Relaxed crystal structures

GdFe3Al9 (C2/m), relaxed in r2SCAN:
{"group": "C2/m", "cell": {"a": 5.034, "b": 12.519, "c": 6.696, "beta": 111.28}, "sites": [["Gd", "2a", 0, 0, 0], ["Fe", "2d", 0, 0.5, 0.5], ["Fe", "4e", 0.25, 0.25, 0], ["Al", "2c", 0, 0, 0.5], ["Al", "8j", 0.0972, 0.3879, 0.2145], ["Al", "8j", 0.1775, 0.177, 0.3388]]}

Fe7GaAl4 (P4/mmm), relaxed in r2SCAN:
{"group": "P4/mmm", "cell": {"a": 3.038, "c": 16.142}, "sites": [["Fe", "1a", 0, 0, 0], ["Ga", "1b", 0, 0, 0.5], ["Al", "2g", 0, 0, 0.1633], ["Al", "2g", 0, 0, 0.332], ["Fe", "2h", 0.5, 0.5, 0.0803], ["Fe", "2h", 0.5, 0.5, 0.2453], ["Fe", "2h", 0.5, 0.5, 0.4218]]}
